Relaxed surfaces of ZnMnO3 (R-3)

Miller indices refer to the conventional cell with roughly a = 4.9 Å, c = 13.7 Å. A slab's termination, or an adsorbate's site, needn't be the most stable one. Unless it was free, the lattice is the bulk crystal's, which may come from another functional.

A (0001) slab (6 Mn, 18 O and 6 Zn atoms, net moment 18 μB), relaxed in r2SCAN:
30
Lattice="4.9474 0 0 -2.4737 4.2846 0 0 0 27.1443" pbc="T T F"
Zn 0 0 7.662
O 3.095 0.024 7.904
O 0.947 1.593 7.904
O 3.38 2.668 7.904
Mn 0 2.856 8.898
Mn 2.474 1.428 9.007
O -0.858 1.578 10.02
O 1.536 2.753 10.02
O -0.679 4.239 10.02
Zn 0 0 10.866
Zn 0 2.856 11.706
O 3.435 0.109 12.515
O 0.851 1.255 12.515
O 3.136 2.92 12.515
Mn 2.474 1.428 13.462
Mn 0 0 13.682
O 1.623 0.173 14.629
O 3.986 1.319 14.629
O 1.812 2.793 14.629
Zn 0 2.856 15.438
Zn 2.474 1.428 16.278
O 0.679 1.474 17.124
O -1.536 2.96 17.124
O 0.858 4.135 17.124
Mn 0 0 18.137
Mn 0 2.856 18.247
O -0.621 1.404 19.24
O 1.568 3.045 19.24
O -0.947 4.12 19.24
Zn 2.474 1.428 19.482
